Relaxed structures from a DFT study of interstitial Fe at the extrinsic stacking fault on (111) in Si (Fd-3m)

They can include metastable forms, forms that only their symmetry keeps from distorting, and reference structures, such as a clean host or a free molecule. Many lattices were held, and may come from another functional. Learned potentials proposed many of the starting structures, and made any amorphous part.

A periodic cell with the fault and a point defect at one site (1 Fe and 240 Si atoms, net moment 2 μB), relaxed in r2SCAN:
241
Lattice="11.54 -6.6626 0 0 13.3252 0 0 0 31.4439" pbc="T T T"
Si 5.77 -3.326 2.34
Si 9.598 -3.32 2.331
Si 3.853 -0.002 2.335
Si 7.691 0 2.34
Si 1.924 3.338 2.335
Si 5.789 3.343 2.331
Si 9.618 3.336 2.34
Si 0.004 6.661 2.34
Si 3.846 6.662 2.339
Si 7.698 6.662 2.34
Si 11.537 6.661 2.335
Si 1.923 9.973 2.331
Si 11.513 -4.424 3.113
Si 5.769 -1.108 3.132
Si 9.618 -1.104 3.127
Si 3.875 2.238 3.113
Si 7.7 2.219 3.128
Si 11.536 2.219 3.127
Si 1.925 5.551 3.132
Si 5.771 5.559 3.127
Si 9.621 5.555 3.132
Si 3.853 8.883 3.127
Si 7.689 8.881 3.127
Si 1.925 12.184 3.112
Fe 1.925 1.111 3.908
Si 7.696 -4.444 5.482
Si 11.536 -4.438 5.484
Si 5.777 -1.114 5.482
Si 9.621 -1.11 5.482
Si 3.852 2.225 5.484
Si 7.692 2.218 5.482
Si 9.61 5.549 5.482
Si 1.924 5.561 5.482
Si 5.767 5.552 5.482
Si -0.001 8.888 5.482
Si 3.849 8.888 5.482
Si 1.924 12.211 5.483
Si 3.852 -2.215 6.261
Si 7.699 -2.223 6.266
Si 1.924 1.112 6.298
Si 5.769 1.104 6.261
Si 9.618 1.111 6.266
Si 0.008 4.445 6.262
Si 3.84 4.445 6.261
Si 7.689 4.439 6.266
Si 11.536 4.449 6.261
Si 1.924 7.78 6.266
Si 5.771 7.774 6.266
Si 9.62 7.767 6.261
Si 9.616 -5.552 8.617
Si 3.847 -2.221 8.616
Si 7.694 -2.221 8.621
Si 1.924 1.111 8.643
Si 5.772 1.111 8.617
Si 9.617 1.111 8.621
Si 0 4.443 8.617
Si 3.848 4.443 8.617
Si 7.693 4.442 8.621
Si 1.924 7.774 8.621
Si 5.77 7.773 8.621
Si 0 11.104 8.616
Si 5.77 -3.331 9.404
Si 9.618 -3.331 9.403
Si 3.854 -0.003 9.406
Si 7.694 0.001 9.404
Si 1.924 3.339 9.406
Si 5.77 3.331 9.403
Si 9.617 3.332 9.404
Si 0 6.663 9.404
Si 3.847 6.663 9.404
Si 7.694 6.663 9.404
Si 11.534 6.66 9.405
Si 1.924 9.995 9.403
Si 5.77 -3.331 11.757
Si 9.617 -3.332 11.757
Si 0 0 11.759
Si 3.847 0 11.76
Si 7.693 0 11.758
Si 1.923 3.332 11.76
Si 5.77 3.331 11.757
Si 9.617 3.331 11.757
Si 0 6.662 11.758
Si 3.847 6.662 11.757
Si 7.694 6.662 11.757
Si 1.924 9.994 11.756
Si 7.694 -4.442 12.545
Si 1.924 -1.111 12.546
Si 5.771 -1.111 12.547
Si 9.617 -1.111 12.546
Si 0 2.221 12.546
Si 3.848 2.221 12.546
Si 7.694 2.221 12.546
Si 1.924 5.553 12.547
Si 5.771 5.552 12.545
Si 9.616 5.552 12.547
Si 0.001 8.884 12.546
Si 3.847 8.883 12.545
Si 7.694 -4.442 14.919
Si 1.924 -1.11 14.92
Si 5.771 -1.111 14.92
Si 9.617 -1.111 14.92
Si 0.001 2.221 14.92
Si 3.848 2.221 14.92
Si 7.694 2.221 14.92
Si 1.924 5.552 14.92
Si 5.771 5.552 14.919
Si 9.618 5.552 14.92
Si 0.001 8.883 14.919
Si 3.847 8.883 14.919
Si 5.77 -3.332 15.707
Si 9.617 -3.331 15.707
Si 0.001 0 15.708
Si 3.847 0 15.707
Si 7.694 0 15.707
Si 1.924 3.331 15.707
Si 5.771 3.331 15.707
Si 9.618 3.331 15.707
Si 0 6.662 15.707
Si 3.847 6.662 15.707
Si 7.694 6.663 15.707
Si 1.924 9.994 15.707
Si 5.772 -3.331 18.059
Si 9.618 -3.331 18.059
Si 0.002 0.001 18.059
Si 3.848 0 18.059
Si 7.695 0 18.059
Si 1.925 3.332 18.059
Si 5.772 3.332 18.059
Si 9.618 3.332 18.059
Si 0.002 6.663 18.059
Si 3.848 6.663 18.058
Si 7.695 6.663 18.059
Si 1.925 9.994 18.058
Si 9.618 -5.552 18.846
Si 3.848 -2.221 18.846
Si 7.695 -2.221 18.846
Si 1.925 1.111 18.846
Si 5.772 1.111 18.846
Si 9.618 1.111 18.846
Si 0.001 4.442 18.846
Si 3.848 4.442 18.846
Si 7.695 4.442 18.846
Si 1.925 7.773 18.846
Si 5.771 7.773 18.846
Si 0.001 11.105 18.846
Si 9.618 -5.551 21.22
Si 3.849 -2.22 21.22
Si 7.695 -2.22 21.22
Si 1.925 1.111 21.22
Si 5.772 1.111 21.22
Si 9.619 1.111 21.22
Si 0.002 4.443 21.22
Si 3.849 4.442 21.22
Si 7.695 4.443 21.22
Si 1.925 7.774 21.22
Si 5.772 7.774 21.22
Si 0.002 11.105 21.22
Si 5.772 -3.331 22.008
Si 9.619 -3.33 22.008
Si 0.002 0.001 22.008
Si 3.849 0.001 22.008
Si 7.696 0.001 22.008
Si 1.925 3.332 22.008
Si 5.772 3.332 22.008
Si 9.619 3.332 22.008
Si 0.002 6.664 22.008
Si 3.849 6.663 22.008
Si 7.695 6.664 22.008
Si 1.925 9.995 22.008
Si 5.772 -3.331 24.362
Si 9.618 -3.33 24.362
Si 0.002 0.001 24.362
Si 3.849 0.001 24.361
Si 7.695 0.001 24.362
Si 1.925 3.332 24.361
Si 5.772 3.332 24.362
Si 9.618 3.332 24.362
Si 0.002 6.664 24.362
Si 3.849 6.664 24.361
Si 7.695 6.664 24.362
Si 1.925 9.995 24.362
Si 7.695 -4.441 25.146
Si 1.926 -1.11 25.145
Si 5.772 -1.11 25.145
Si 9.619 -1.109 25.146
Si 0.002 2.222 25.145
Si 3.849 2.222 25.145
Si 7.695 2.222 25.146
Si 1.925 5.553 25.145
Si 5.772 5.553 25.146
Si 9.619 5.553 25.145
Si 0.002 8.885 25.146
Si 3.849 8.884 25.146
Si 7.695 -4.441 27.502
Si 1.925 -1.11 27.5
Si 5.772 -1.109 27.5
Si 9.619 -1.109 27.502
Si 0.001 2.222 27.501
Si 3.849 2.223 27.5
Si 7.695 2.222 27.502
Si 1.925 5.553 27.5
Si 5.772 5.553 27.502
Si 9.619 5.553 27.5
Si 0.002 8.885 27.502
Si 3.849 8.885 27.502
Si 9.619 -5.552 28.287
Si 3.849 -2.219 28.286
Si 7.695 -2.22 28.286
Si 1.926 1.112 28.282
Si 5.772 1.111 28.286
Si 9.619 1.112 28.288
Si 0.003 4.443 28.286
Si 3.848 4.443 28.286
Si 7.696 4.443 28.286
Si 1.925 7.774 28.285
Si 5.772 7.774 28.288
Si 0.002 11.106 28.286
Si 9.621 -5.553 30.642
Si 3.849 -2.216 30.642
Si 7.693 -2.219 30.641
Si 1.925 1.112 30.636
Si 5.769 1.109 30.642
Si 9.618 1.111 30.644
Si 0.005 4.442 30.642
Si 3.845 4.442 30.642
Si 7.696 4.444 30.641
Si 1.925 7.773 30.641
Si 5.771 7.774 30.644
Si 0.001 11.109 30.642
Si 5.771 -3.329 31.428
Si 9.619 -3.331 31.42
Si 0.008 0.005 31.427
Si 3.842 0.005 31.427
Si 7.694 0.001 31.428
Si 1.925 3.325 31.427
Si 5.771 3.332 31.42
Si 9.619 3.333 31.428
Si 0.002 6.663 31.428
Si 3.848 6.663 31.428
Si 7.696 6.664 31.428
Si 1.925 9.996 31.42

A periodic cell with the fault and a point defect at one site (1 Fe and 240 Si atoms, net moment 2 μB), relaxed in r2SCAN:
241
Lattice="11.54 -6.6626 0 0 13.3252 0 0 0 31.4439" pbc="T T T"
Si 5.77 -3.33 2.342
Si 9.616 -3.331 2.342
Si 0 0.001 2.342
Si 3.846 0.001 2.342
Si 7.693 0.001 2.342
Si 1.923 3.332 2.342
Si 5.77 3.332 2.342
Si 9.616 3.332 2.342
Si 0 6.663 2.342
Si 3.846 6.664 2.342
Si 7.693 6.663 2.342
Si 1.923 9.995 2.342
Si 7.693 -4.441 3.127
Si 1.923 -1.109 3.127
Si 5.77 -1.109 3.127
Si 9.617 -1.11 3.127
Si 0 2.222 3.127
Si 3.846 2.222 3.127
Si 7.693 2.222 3.127
Si 1.923 5.553 3.127
Si 5.769 5.553 3.127
Si 9.616 5.553 3.127
Si 0 8.885 3.127
Si 3.846 8.885 3.127
Si 7.693 -4.441 5.482
Si 1.923 -1.109 5.483
Si 5.77 -1.109 5.483
Si 9.616 -1.109 5.482
Si 0 2.221 5.483
Si 3.846 2.222 5.483
Si 7.693 2.222 5.483
Si 1.923 5.553 5.483
Si 5.769 5.553 5.483
Si 9.616 5.553 5.482
Si 0 8.884 5.482
Si 3.846 8.884 5.482
Si 9.616 -5.551 6.267
Si 3.847 -2.22 6.267
Si 7.693 -2.22 6.268
Si 1.923 1.112 6.268
Si 5.77 1.112 6.268
Si 9.617 1.111 6.268
Si 0 4.443 6.267
Si 3.846 4.443 6.268
Si 7.693 4.443 6.267
Si 1.923 7.774 6.267
Si 5.77 7.774 6.267
Si 0 11.105 6.268
Si 9.616 -5.552 8.623
Si 3.846 -2.221 8.622
Si 7.693 -2.22 8.623
Si 1.923 1.111 8.624
Si 5.77 1.111 8.624
Si 9.617 1.111 8.623
Si -0.001 4.443 8.622
Si 3.846 4.443 8.624
Si 7.693 4.443 8.622
Si 1.923 7.774 8.623
Si 5.77 7.774 8.623
Si -0.001 11.105 8.623
Si 5.77 -3.33 9.407
Si 9.617 -3.331 9.408
Si -0.001 0.001 9.407
Si 3.847 0 9.407
Si 7.694 0.001 9.407
Si 1.922 3.333 9.407
Si 5.771 3.333 9.407
Si 9.616 3.332 9.408
Si 0 6.663 9.407
Si 3.846 6.664 9.407
Si 7.693 6.663 9.407
Si 1.923 9.995 9.408
Si 5.77 -3.33 11.761
Si 9.617 -3.332 11.761
Si -0.001 0 11.76
Si 3.846 -0.007 11.761
Si 7.694 0 11.76
Si 1.916 3.336 11.761
Si 5.775 3.335 11.761
Si 9.615 3.331 11.761
Si 0 6.663 11.761
Si 3.846 6.664 11.76
Si 7.692 6.663 11.761
Si 1.922 9.995 11.761
Si 7.693 -4.441 12.549
Si 9.617 -1.11 12.548
Si 3.846 2.221 12.524
Si 9.615 5.552 12.548
Si 0 8.884 12.549
Si 3.847 8.885 12.548
Si 11.538 -4.444 12.553
Si 1.92 -1.11 12.552
Si 5.773 -1.11 12.552
Si 7.694 2.219 12.553
Si 1.924 5.555 12.553
Si 5.768 5.555 12.553
Si 7.693 -4.442 14.922
Si 1.918 -1.105 14.926
Si 5.775 -1.105 14.926
Si 9.621 -1.112 14.921
Si 0.002 2.214 14.927
Si 3.846 2.221 14.895
Si 7.69 2.215 14.927
Si 1.93 5.554 14.927
Si 5.762 5.554 14.927
Si 9.611 5.55 14.921
Si -0.001 8.884 14.922
Si 3.847 8.889 14.921
Si 5.771 -3.328 15.709
Si 9.619 -3.333 15.708
Si 3.846 -0.006 15.708
Si 7.699 -0.003 15.709
Si 1.918 3.335 15.708
Si 5.773 3.334 15.708
Si 9.613 3.329 15.709
Si 0.003 6.662 15.709
Si 3.846 6.67 15.709
Si 7.689 6.662 15.709
Si 11.534 6.659 15.709
Si 1.922 9.998 15.708
Fe 3.846 2.219 17.292
Si 5.775 -3.332 18.059
Si 9.612 -3.334 18.059
Si 0 0.001 18.055
Si 3.847 -0.034 18.074
Si 7.694 0.001 18.056
Si 1.895 3.348 18.075
Si 5.797 3.347 18.075
Si 9.62 3.329 18.059
Si 0.001 6.668 18.06
Si 3.847 6.664 18.055
Si 7.692 6.668 18.059
Si 1.917 9.992 18.059
Si 9.618 -5.554 18.848
Si 7.693 -2.218 18.848
Si 9.616 1.11 18.848
Si 11.539 4.445 18.848
Si 1.926 7.772 18.848
Si 5.768 7.773 18.848
Si 11.521 -2.211 18.859
Si 1.916 1.106 18.853
Si 5.778 1.105 18.853
Si 3.846 4.452 18.854
Si 7.71 4.452 18.859
Si 3.846 11.082 18.86
Si 9.618 -5.551 21.221
Si 3.847 -2.221 21.232
Si 7.692 -2.22 21.222
Si 1.931 1.116 21.22
Si 5.761 1.116 21.22
Si 9.615 1.112 21.221
Si -0.001 4.442 21.232
Si 3.846 4.433 21.221
Si 7.693 4.442 21.232
Si 1.923 7.772 21.222
Si 5.77 7.772 21.221
Si 0.001 11.106 21.221
Si 5.771 -3.333 22.013
Si 9.614 -3.331 22.013
Si 0.004 0.003 22.005
Si 3.846 0.002 22.017
Si 7.689 0.003 22.005
Si 11.539 0.003 22.013
Si 1.924 3.331 22.017
Si 5.769 3.331 22.017
Si 9.619 3.332 22.013
Si 3.846 6.658 22.005
Si 7.694 6.665 22.013
Si 1.922 9.992 22.013
Si 5.77 -3.332 24.366
Si 9.615 -3.331 24.366
Si 0.002 0.002 24.361
Si 3.847 -0.001 24.369
Si 7.691 0.002 24.361
Si 1.922 3.333 24.37
Si 5.771 3.332 24.37
Si 9.617 3.332 24.366
Si -0.001 6.664 24.366
Si 3.846 6.661 24.361
Si 7.693 6.664 24.366
Si 1.923 9.994 24.366
Si 9.615 -1.109 25.148
Si 9.618 5.554 25.148
Si 3.846 8.882 25.148
Si 7.693 -4.441 25.151
Si 1.923 -1.11 25.15
Si 5.771 -1.11 25.15
Si -0.001 2.221 25.151
Si 3.846 2.222 25.151
Si 7.694 2.221 25.151
Si 1.923 5.554 25.151
Si 5.77 5.554 25.151
Si 0 8.884 25.152
Si 7.693 -4.441 27.506
Si 1.922 -1.11 27.506
Si 5.77 -1.11 27.506
Si 9.615 -1.109 27.504
Si -0.001 2.221 27.506
Si 3.846 2.222 27.506
Si 7.694 2.221 27.506
Si 1.923 5.554 27.506
Si 5.769 5.554 27.506
Si 9.617 5.553 27.504
Si 0 8.884 27.507
Si 3.846 8.884 27.504
Si 9.616 -5.551 28.291
Si 3.846 -2.22 28.289
Si 7.693 -2.22 28.291
Si 1.923 1.111 28.29
Si 5.77 1.111 28.29
Si 9.617 1.111 28.291
Si -0.001 4.443 28.289
Si 3.846 4.443 28.29
Si 7.693 4.443 28.289
Si 1.923 7.774 28.291
Si 5.769 7.774 28.291
Si -0.001 11.106 28.291
Si 9.616 -5.552 30.646
Si 3.846 -2.22 30.645
Si 7.693 -2.22 30.646
Si 1.923 1.111 30.646
Si 5.77 1.111 30.646
Si 9.617 1.111 30.646
Si -0.001 4.443 30.645
Si 3.846 4.443 30.646
Si 7.693 4.443 30.645
Si 1.923 7.774 30.646
Si 5.769 7.774 30.646
Si -0.001 11.105 30.646
Si 5.77 -3.33 31.431
Si 9.617 -3.33 31.431
Si 0 0.001 31.431
Si 3.847 0.001 31.43
Si 7.693 0.001 31.431
Si 1.923 3.332 31.43
Si 5.77 3.333 31.431
Si 9.616 3.332 31.431
Si 0 6.663 31.431
Si 3.846 6.664 31.431
Si 7.693 6.663 31.431
Si 1.923 9.995 31.431

A periodic cell with the fault and a point defect at one site (1 Fe and 240 Si atoms, net moment 2 μB), relaxed in r2SCAN:
241
Lattice="11.54 -6.6626 0 0 13.3252 0 0 0 31.4439" pbc="T T T"
Si 5.771 -3.332 2.338
Si 9.617 -3.331 2.337
Si 0.001 0 2.337
Si 3.847 -0.001 2.338
Si 7.693 0 2.337
Si 1.925 3.331 2.337
Si 5.77 3.331 2.337
Si 9.617 3.331 2.337
Si 0 6.662 2.338
Si 3.847 6.661 2.337
Si 7.694 6.662 2.338
Si 1.924 9.993 2.337
Si 7.695 -4.442 3.122
Si 1.924 -1.111 3.122
Si 5.771 -1.111 3.122
Si 9.617 -1.11 3.122
Si 0.001 2.221 3.12
Si 3.847 2.22 3.122
Si 7.693 2.221 3.12
Si 1.924 5.552 3.122
Si 5.771 5.552 3.122
Si 9.618 5.552 3.122
Si 0 8.884 3.122
Si 3.847 8.882 3.12
Si 7.695 -4.441 5.476
Si 1.924 -1.112 5.476
Si 5.771 -1.112 5.476
Si 9.616 -1.11 5.476
Si 0.002 2.221 5.474
Si 3.847 2.22 5.477
Si 7.693 2.222 5.474
Si 1.924 5.552 5.477
Si 5.771 5.552 5.477
Si 9.618 5.553 5.476
Si 0 8.884 5.476
Si 3.847 8.882 5.474
Si 9.62 -5.551 6.258
Si 7.694 -2.221 6.262
Si 1.924 1.109 6.259
Si 5.771 1.109 6.259
Si 9.615 1.112 6.258
Si 0 4.442 6.259
Si 3.848 4.442 6.259
Si 7.695 4.442 6.259
Si 1.923 7.774 6.259
Si 5.772 7.774 6.259
Si 0.001 11.104 6.262
Si 3.848 11.101 6.258
Si 9.623 -5.549 8.612
Si 7.694 -2.221 8.617
Si 1.924 1.108 8.613
Si 5.771 1.108 8.613
Si 9.612 1.113 8.612
Si -0.001 4.442 8.613
Si 3.848 4.442 8.613
Si 7.696 4.442 8.613
Si 1.923 7.774 8.613
Si 5.773 7.774 8.613
Si 0.001 11.104 8.617
Si 3.847 11.098 8.612
Si 5.772 -3.332 9.402
Si 9.618 -3.33 9.402
Si 0.002 0 9.402
Si 3.848 -0.007 9.389
Si 7.694 -0.001 9.402
Si 11.535 0.003 9.389
Si 1.924 3.331 9.393
Si 5.772 3.331 9.393
Si 9.618 3.333 9.402
Si 3.848 6.664 9.393
Si 7.7 6.666 9.39
Si 1.923 9.993 9.402
Si 3.847 -0.011 11.739
Si 11.531 0.006 11.738
Si 1.923 3.331 11.742
Si 5.773 3.331 11.742
Si 3.847 6.665 11.743
Si 7.704 6.668 11.739
Si 5.772 -3.332 11.756
Si 9.618 -3.33 11.757
Si 0.002 0 11.756
Si 7.694 0 11.756
Si 9.618 3.333 11.756
Si 1.923 9.993 11.756
Si 7.696 -4.443 12.546
Si 1.926 -1.111 12.546
Si 5.769 -1.11 12.546
Si 9.619 -1.108 12.546
Si 0.005 2.223 12.538
Si 3.848 2.212 12.515
Si 7.691 2.223 12.537
Si 1.916 5.557 12.515
Si 5.778 5.556 12.516
Si 9.617 5.554 12.546
Si 0 8.882 12.546
Si 3.848 8.88 12.538
Si 7.703 -4.433 14.922
Si 5.774 -1.119 14.922
Si 9.606 -1.107 14.922
Si 3.85 2.119 14.883
Si 0.014 2.229 14.909
Si 7.686 2.229 14.908
Si 11.535 2.228 14.922
Fe 3.847 4.441 14.867
Si 1.837 5.605 14.883
Si 5.858 5.603 14.884
Si 9.629 5.556 14.922
Si 3.85 8.873 14.908
Si 1.921 12.204 14.922
Si 9.628 -3.327 15.707
Si 0.01 0.008 15.707
Si 3.846 -0.045 15.738
Si 7.686 0.009 15.707
Si 11.501 0.022 15.737
Si 1.912 3.325 15.737
Si 5.786 3.321 15.736
Si 9.61 3.336 15.706
Si 3.846 6.681 15.736
Si 7.733 6.685 15.737
Si 1.927 9.983 15.706
Si 5.771 9.986 15.707
Si 5.772 -3.33 18.06
Si 9.618 -3.33 18.06
Si 0.002 0 18.06
Si 3.848 0.001 18.084
Si 7.695 0.001 18.06
Si 1.919 3.329 18.08
Si 5.777 3.328 18.079
Si 9.619 3.332 18.059
Si 0.002 6.663 18.083
Si 3.848 6.67 18.079
Si 7.694 6.663 18.083
Si 1.925 9.994 18.06
Si 7.695 -2.22 18.848
Si 3.848 4.443 18.849
Si 0.002 11.105 18.848
Si 9.622 -5.549 18.854
Si 11.537 -2.223 18.861
Si 1.92 1.108 18.861
Si 5.776 1.109 18.861
Si 9.614 1.113 18.854
Si 7.699 4.439 18.86
Si 1.925 7.779 18.861
Si 5.771 7.779 18.86
Si 3.848 11.1 18.854
Si 9.62 -5.551 21.227
Si 3.848 -2.223 21.228
Si 7.695 -2.22 21.223
Si 1.924 1.109 21.232
Si 5.772 1.109 21.232
Si 9.616 1.112 21.228
Si -0.001 4.443 21.232
Si 3.848 4.442 21.223
Si 7.697 4.443 21.232
Si 1.923 7.775 21.232
Si 5.773 7.775 21.232
Si 0.002 11.105 21.223
Si 5.773 -3.329 22.016
Si 9.617 -3.331 22.016
Si 0.001 -0.001 22.016
Si 3.848 -0.002 22.017
Si 7.695 -0.001 22.016
Si 1.925 3.332 22.015
Si 5.771 3.332 22.015
Si 9.62 3.332 22.016
Si -0.001 6.664 22.017
Si 3.848 6.663 22.015
Si 7.697 6.664 22.016
Si 1.924 9.996 22.017
Si 5.771 -3.33 24.368
Si 9.617 -3.331 24.369
Si 0 -0.001 24.368
Si 3.848 -0.001 24.369
Si 7.695 -0.001 24.369
Si 1.924 3.331 24.367
Si 5.771 3.331 24.367
Si 9.619 3.331 24.368
Si 0 6.663 24.369
Si 3.848 6.663 24.367
Si 7.695 6.663 24.369
Si 1.924 9.995 24.369
Si 7.694 -4.442 25.152
Si 1.924 -1.11 25.152
Si 5.771 -1.11 25.152
Si 9.618 -1.111 25.153
Si 0.001 2.221 25.15
Si 3.848 2.221 25.15
Si 7.694 2.221 25.15
Si 1.924 5.552 25.15
Si 5.771 5.552 25.15
Si 9.618 5.552 25.152
Si 0.001 8.884 25.152
Si 3.848 8.884 25.15
Si 7.694 -4.442 27.506
Si 1.924 -1.111 27.506
Si 5.771 -1.111 27.506
Si 9.617 -1.111 27.506
Si 0.001 2.221 27.505
Si 3.847 2.22 27.505
Si 7.694 2.221 27.505
Si 1.924 5.552 27.505
Si 5.771 5.552 27.504
Si 9.617 5.552 27.506
Si 0.001 8.883 27.506
Si 3.847 8.883 27.505
Si 9.618 -5.552 28.289
Si 3.848 -2.221 28.289
Si 7.694 -2.221 28.29
Si 1.924 1.11 28.289
Si 5.771 1.11 28.289
Si 9.617 1.11 28.289
Si 0.001 4.441 28.289
Si 3.848 4.442 28.288
Si 7.694 4.442 28.289
Si 1.924 7.773 28.289
Si 5.771 7.773 28.289
Si 0.001 11.104 28.29
Si 9.617 -5.553 30.643
Si 3.847 -2.221 30.644
Si 7.694 -2.221 30.644
Si 1.924 1.11 30.643
Si 5.77 1.11 30.643
Si 9.617 1.11 30.644
Si 0.001 4.441 30.643
Si 3.847 4.441 30.642
Si 7.694 4.441 30.643
Si 1.924 7.772 30.643
Si 5.77 7.772 30.643
Si 0.001 11.104 30.644
Si 5.771 -3.332 31.427
Si 9.618 -3.332 31.427
Si 0.001 0 31.427
Si 3.847 0 31.427
Si 7.694 0 31.427
Si 1.925 3.331 31.427
Si 5.77 3.331 31.427
Si 9.617 3.331 31.427
Si 0.001 6.662 31.428
Si 3.847 6.662 31.427
Si 7.694 6.662 31.427
Si 1.924 9.993 31.427
